Relaxed point defects in Zr3GaN (Cmcm)

Each is one defect in a periodic cell, named by the atoms that it adds and removes. Nearby atoms may have rearranged, and its site needn't be the most stable one. Unless it was free, the lattice is the bulk crystal's, which may come from another functional.

One Zr vacancy (Ga12N12Zr35), relaxed in r2SCAN:
59
Lattice="-10.1967 0 0 5.0983 5.7037 8.8492 0 22.8148 17.6984" pbc="T T T"
Ga -5.098 2.831 2.201
Zr -6.822 4.228 3.973
Zr -3.375 4.228 3.973
Zr 0 4.257 4.105
N -8.499 5.694 4.437
N -1.698 5.694 4.437
Zr -5.098 5.133 6.62
Zr -1.727 5.13 6.659
Zr 1.727 5.13 6.659
Zr -6.779 7.151 8.418
Zr -3.418 7.151 8.418
Zr 0 7.17 8.434
N -1.71 5.736 8.868
N 1.71 5.736 8.868
Zr -1.719 9.965 9.255
Zr 1.719 9.965 9.255
Ga -3.563 8.582 11.029
Ga 3.563 8.582 11.029
Zr -6.787 11.925 11.011
Zr -3.41 11.925 11.011
Zr 0 11.973 11.047
Ga -8.477 14.203 11.055
Ga -5.098 14.194 11.053
Ga -1.719 14.203 11.055
Zr 0 15.66 12.832
Zr -6.811 15.651 12.86
Zr -3.386 15.651 12.86
N 0 11.379 13.248
N -8.5 17.104 13.285
N -5.098 17.096 13.297
N -1.697 17.104 13.285
Zr -1.702 12.834 13.66
Zr 1.702 12.834 13.66
Zr -5.098 12.854 13.684
Ga 0 14.266 15.425
Ga -3.377 14.278 15.488
Ga 3.377 14.278 15.488
Zr -5.098 16.505 15.5
Zr -1.692 16.505 15.514
Zr 1.692 16.505 15.514
Zr 0 18.424 17.312
Zr -6.77 18.61 17.266
Zr -3.426 18.61 17.266
N -5.098 17.119 17.688
N -1.796 17.182 17.66
N 1.796 17.182 17.66
N 0 22.818 17.707
Zr -5.098 21.395 18.144
Zr -1.7 21.369 18.114
Zr 1.7 21.369 18.114
Zr 0 23.336 19.942
Zr -6.849 23.461 19.92
Zr -3.348 23.461 19.92
Zr -5.098 24.251 22.534
Zr -1.697 24.255 22.568
Zr 1.697 24.255 22.568
Ga -3.436 25.696 24.338
Ga 0 25.733 24.335
Ga 3.436 25.696 24.338

One N vacancy (Ga12N11Zr36), relaxed in r2SCAN:
59
Lattice="-10.1967 0 0 5.0983 5.7037 8.8492 0 22.8148 17.6984" pbc="T T T"
N -6.764 0 0
N -3.432 0 0
Ga -8.5 2.835 2.22
Ga -5.098 2.83 2.215
Ga -1.697 2.835 2.22
Zr -6.797 4.257 4.024
Zr -3.4 4.257 4.024
Zr 0 4.251 4.019
N -8.495 5.706 4.43
N -5.098 5.71 4.443
N -1.701 5.706 4.43
Zr -5.098 5.124 6.635
Zr -1.703 5.122 6.639
Zr 1.703 5.122 6.639
Ga -5.098 8.553 6.671
Zr -6.894 7.188 8.441
Zr -3.303 7.188 8.441
Zr 0 7.157 8.428
N -6.794 11.407 8.849
N -3.403 11.407 8.849
N 0 11.407 8.849
Zr -5.098 9.942 9.256
Zr -1.708 9.953 9.253
Zr 1.708 9.953 9.253
Zr -6.784 11.992 11.065
Zr -3.413 11.992 11.065
Zr 0 11.962 11.066
Ga -8.51 14.213 11.073
Ga -1.687 14.213 11.073
Zr -6.803 15.649 12.865
Zr -3.394 15.649 12.865
Zr 0 15.669 12.854
Zr -5.098 12.85 13.693
Zr -1.705 12.87 13.682
Zr 1.705 12.87 13.682
Ga -3.411 14.306 15.475
Ga 3.411 14.306 15.475
Zr -1.686 16.526 15.483
Zr 1.686 16.526 15.483
Zr -5.098 16.557 15.481
Zr -6.806 18.565 17.294
Zr -3.39 18.565 17.294
Zr 0 18.577 17.292
Zr -1.795 21.33 18.107
Zr 1.795 21.33 18.107
Zr -5.098 21.361 18.119
Ga 0 19.966 19.876
Zr -6.801 23.397 19.909
Zr -3.395 23.397 19.909
Zr 0 23.394 19.913
N -3.397 22.813 22.118
N 0 22.808 22.104
N 3.397 22.813 22.118
Zr -5.098 24.268 22.529
Zr -1.699 24.261 22.523
Zr 1.699 24.261 22.523
Ga -3.402 25.684 24.327
Ga 0 25.689 24.332
Ga 3.402 25.684 24.327
